Relaxed structures from a DFT study of PtF4 (Fdd2)

They can include metastable forms and reference structures, such as a clean host or a free molecule. Learned potentials proposed many of the starting structures, and made any amorphous part.

A crystal (PtF4), relaxed in rev-vdW-DF2:
{"group": "Fdd2", "cell": {"a": 9.341, "b": 9.628, "c": 5.752}, "sites": [["F", "16b", 0.1187, 0.0866, 0.7778], ["F", "16b", 0.1192, 0.0873, 0.2637], ["Pt", "8a", 0, 0, 0.0015]]}
